Relaxed structures from a DFT study of the ligand transfer O* + NbF5 → O-NbF4* + F*, which hands F to a top Mg atom (originally bonded to 5 O) on bare MgO(100)

They can include metastable forms and reference structures, such as a clean host or a free molecule. Learned potentials proposed many of the starting structures, and made any amorphous part.

A slab (F5Mg48NbO48), relaxed in r2SCAN+rVV10 with the first 32 atoms held:
102
Lattice="11.8655 0 0 0 11.8655 0 0 0 20" pbc="T T F"
O 1.464 1.476 6
O 4.431 1.476 6
O 7.397 1.476 6
O 10.364 1.476 6
Mg 2.948 2.96 6.04
Mg 5.915 2.96 6.04
Mg 8.881 2.96 6.04
Mg 11.847 2.96 6.04
O 1.464 4.442 6
O 4.431 4.442 6
O 7.397 4.442 6
O 10.364 4.442 6
Mg 2.948 5.926 6.04
Mg 5.915 5.926 6.04
Mg 8.881 5.926 6.04
Mg 11.847 5.926 6.04
O 1.464 7.408 6
O 4.431 7.408 6
O 7.397 7.408 6
O 10.364 7.408 6
Mg 2.948 8.892 6.04
Mg 5.915 8.892 6.04
Mg 8.881 8.892 6.04
Mg 11.847 8.892 6.04
O 1.464 10.375 6
O 4.431 10.375 6
O 7.397 10.375 6
O 10.364 10.375 6
Mg 2.948 11.859 6.04
Mg 5.915 11.859 6.04
Mg 8.881 11.859 6.04
Mg 11.847 11.859 6.04
Mg 1.465 1.476 8.111
Mg 4.435 1.476 8.139
Mg 7.397 1.476 8.077
Mg 10.36 1.476 8.139
O 2.948 2.961 8.113
O 11.846 2.961 8.114
Mg 1.465 4.446 8.116
Mg 7.398 4.439 8.139
Mg 4.423 4.45 8.116
Mg 10.372 4.45 8.116
O 2.944 5.929 8.111
O 5.912 5.925 8.113
O 8.883 5.925 8.113
O 11.851 5.929 8.111
Mg 1.465 7.409 8.111
Mg 4.428 7.409 8.116
Mg 7.397 7.409 8.111
Mg 10.367 7.409 8.116
O 2.944 8.888 8.111
O 5.912 8.893 8.114
O 8.883 8.893 8.114
O 11.851 8.888 8.111
Mg 1.465 10.372 8.116
Mg 4.423 10.367 8.116
Mg 7.398 10.379 8.139
Mg 10.372 10.367 8.116
O 2.949 11.856 8.113
O 11.846 11.856 8.113
O 5.932 0.01 8.16
O 8.864 0.01 8.16
O 5.931 2.942 8.16
O 8.863 2.942 8.16
O 1.465 1.476 10.228
O 4.426 1.476 10.215
O 10.369 1.476 10.214
Mg -0.001 2.96 10.196
Mg 2.931 2.96 10.196
O 1.465 4.442 10.23
O 7.397 4.448 10.215
O 4.398 4.476 10.215
O 10.397 4.476 10.215
Mg 2.941 5.932 10.196
Mg 5.913 5.943 10.196
Mg 8.882 5.943 10.196
Mg 11.854 5.932 10.196
O 1.465 7.409 10.232
O 4.431 7.409 10.23
O 7.398 7.409 10.228
O 10.364 7.409 10.23
Mg 2.941 8.885 10.196
Mg 5.913 8.875 10.196
Mg 8.882 8.875 10.196
Mg 11.854 8.885 10.196
O 4.398 10.342 10.215
O 10.398 10.342 10.215
O 1.465 10.375 10.23
O 7.398 10.37 10.215
Mg -0.001 11.857 10.196
Mg 2.93 11.857 10.196
Mg 5.809 3.065 10.281
Mg 8.986 3.065 10.281
Mg 5.809 11.753 10.281
Mg 8.986 11.753 10.282
O 7.397 1.476 10.558
F 6.035 0.112 12.375
F 8.76 0.112 12.375
F 6.035 2.84 12.375
F 8.76 2.84 12.375
Nb 7.397 1.476 12.496
F 7.397 1.476 14.372

A slab (F5Mg48NbO48), relaxed in r2SCAN+rVV10 with the first 32 atoms held:
102
Lattice="11.8655 0 0 0 11.8655 0 0 0 20" pbc="T T F"
O 1.464 1.476 6
O 4.431 1.476 6
O 7.397 1.476 6
O 10.364 1.476 6
Mg 2.948 2.96 6.04
Mg 5.915 2.96 6.04
Mg 8.881 2.96 6.04
Mg 11.847 2.96 6.04
O 1.464 4.442 6
O 4.431 4.442 6
O 7.397 4.442 6
O 10.364 4.442 6
Mg 2.948 5.926 6.04
Mg 5.915 5.926 6.04
Mg 8.881 5.926 6.04
Mg 11.847 5.926 6.04
O 1.464 7.408 6
O 4.431 7.408 6
O 7.397 7.408 6
O 10.364 7.408 6
Mg 2.948 8.892 6.04
Mg 5.915 8.892 6.04
Mg 8.881 8.892 6.04
Mg 11.847 8.892 6.04
O 1.464 10.375 6
O 4.431 10.375 6
O 7.397 10.375 6
O 10.364 10.375 6
Mg 2.948 11.859 6.04
Mg 5.915 11.859 6.04
Mg 8.881 11.859 6.04
Mg 11.847 11.859 6.04
Mg 1.46 1.477 8.125
Mg 4.417 1.463 8.106
Mg 7.398 1.469 8.121
Mg 10.381 1.473 8.128
O 2.961 2.958 8.115
O 5.926 2.971 8.129
O 11.834 2.969 8.15
Mg 1.452 4.44 8.14
Mg 4.426 4.443 8.117
Mg 7.407 4.443 8.063
O 2.961 5.928 8.114
O 5.926 5.913 8.131
Mg 1.463 7.411 8.122
Mg 4.418 7.423 8.106
Mg 7.398 7.415 8.121
Mg 10.377 7.41 8.13
O 2.952 8.897 8.107
O 5.91 8.893 8.111
O 8.874 8.892 8.11
O 11.853 8.896 8.104
Mg 1.465 10.376 8.11
Mg 4.426 10.376 8.111
Mg 7.396 10.375 8.108
Mg 10.37 10.375 8.11
O 2.952 11.854 8.107
O 5.911 11.859 8.112
O 8.872 11.857 8.108
O 11.854 11.852 8.103
O 8.871 2.982 8.177
Mg 10.37 4.442 8.162
O 8.87 5.903 8.178
O 11.834 5.916 8.152
O 1.495 1.447 10.209
O 10.373 1.411 10.178
O 4.416 1.461 10.225
O 7.36 1.48 10.214
Mg 5.831 2.873 10.186
Mg 2.934 2.955 10.202
O 1.507 4.448 10.196
O 4.489 4.444 10.246
F 7.333 4.432 10.188
Mg 2.939 5.93 10.2
Mg 5.833 6.015 10.19
O 1.495 7.438 10.21
O 4.415 7.426 10.225
O 7.355 7.412 10.204
O 10.382 7.464 10.187
Mg 2.941 8.902 10.196
Mg 5.908 8.912 10.194
Mg 8.891 8.923 10.194
Mg 11.853 8.906 10.195
O 1.466 10.375 10.224
O 4.432 10.376 10.228
O 7.397 10.376 10.226
O 10.365 10.372 10.218
Mg 5.908 11.841 10.195
Mg 8.893 11.824 10.192
Mg 11.852 11.846 10.197
Mg 2.94 11.85 10.196
Mg 8.92 2.776 10.296
Mg 0.07 5.994 10.315
Mg 8.904 6.111 10.318
Mg 0.059 2.889 10.353
O 10.303 4.439 10.417
F 8.924 3.039 12.271
F 11.631 3.095 12.278
O 8.927 5.759 12.313
F 11.696 5.789 12.321
Nb 10.185 4.55 12.552
F 10.303 4.363 14.41

A slab (F5Mg48NbO48), relaxed in r2SCAN+rVV10 with the first 32 atoms held:
102
Lattice="11.8655 0 0 0 11.8655 0 0 0 20" pbc="T T F"
O 1.464 1.476 6
O 4.431 1.476 6
O 7.397 1.476 6
O 10.364 1.476 6
Mg 2.948 2.96 6.04
Mg 5.915 2.96 6.04
Mg 8.881 2.96 6.04
Mg 11.847 2.96 6.04
O 1.464 4.442 6
O 4.431 4.442 6
O 7.397 4.442 6
O 10.364 4.442 6
Mg 2.948 5.926 6.04
Mg 5.915 5.926 6.04
Mg 8.881 5.926 6.04
Mg 11.847 5.926 6.04
O 1.464 7.408 6
O 4.431 7.408 6
O 7.397 7.408 6
O 10.364 7.408 6
Mg 2.948 8.892 6.04
Mg 5.915 8.892 6.04
Mg 8.881 8.892 6.04
Mg 11.847 8.892 6.04
O 1.464 10.375 6
O 4.431 10.375 6
O 7.397 10.375 6
O 10.364 10.375 6
Mg 2.948 11.859 6.04
Mg 5.915 11.859 6.04
Mg 8.881 11.859 6.04
Mg 11.847 11.859 6.04
Mg 7.369 4.406 8.004
O 8.881 0 8.131
Mg 1.481 1.473 8.118
Mg 10.377 1.458 8.104
O 2.943 2.973 8.12
O 5.941 2.983 8.063
O 8.873 2.998 8.147
O 11.84 2.965 8.118
Mg 1.475 4.443 8.111
Mg 10.368 4.448 8.127
O 2.953 5.926 8.126
O 11.838 5.93 8.121
Mg 1.467 7.414 8.117
Mg 4.406 7.421 8.104
Mg 7.397 7.403 8.137
Mg 10.378 7.428 8.112
O 2.939 8.89 8.109
O 5.916 8.872 8.122
O 8.879 8.88 8.126
O 11.848 8.897 8.112
Mg 1.469 10.38 8.109
Mg 4.431 10.392 8.13
Mg 7.385 10.39 8.13
Mg 10.363 10.382 8.121
O 2.94 11.851 8.112
O 11.847 11.856 8.11
Mg 4.469 1.494 8.161
Mg 7.345 1.499 8.185
Mg 4.465 4.389 8.179
O 5.94 5.895 8.165
O 8.852 5.897 8.178
O 5.918 11.85 8.156
O 1.45 1.479 10.228
O 4.318 1.457 10.189
O 10.41 1.458 10.225
O 7.493 1.561 10.246
Mg 0.021 2.95 10.196
Mg 9.015 2.855 10.17
Mg 2.954 2.969 10.19
O 1.451 4.449 10.233
Mg 0.012 5.935 10.2
Mg 2.921 5.928 10.214
Mg 5.758 6.009 10.185
O 1.461 7.413 10.237
O 4.397 7.436 10.221
O 10.403 7.453 10.218
Mg 2.935 8.901 10.197
Mg 5.899 8.883 10.201
Mg 8.889 8.924 10.207
Mg 11.858 8.912 10.197
O 4.407 10.33 10.227
O 7.406 10.336 10.238
O 1.456 10.376 10.231
O 10.364 10.383 10.237
Mg 2.933 11.855 10.203
Mg 8.876 11.851 10.217
Mg 11.858 11.858 10.196
O 10.34 4.445 10.251
O 4.426 4.487 10.316
Mg 9.019 6.061 10.263
O 7.379 7.346 10.26
Mg 5.883 11.717 10.406
O 7.537 4.522 10.912
Mg 5.807 2.339 11.08
F 5.874 0.686 12.152
F 8.922 6.04 12.574
Nb 7.527 4.739 12.697
F 6.116 3.4 12.801
F 6.305 6.01 13.289
F 8.638 3.601 13.653
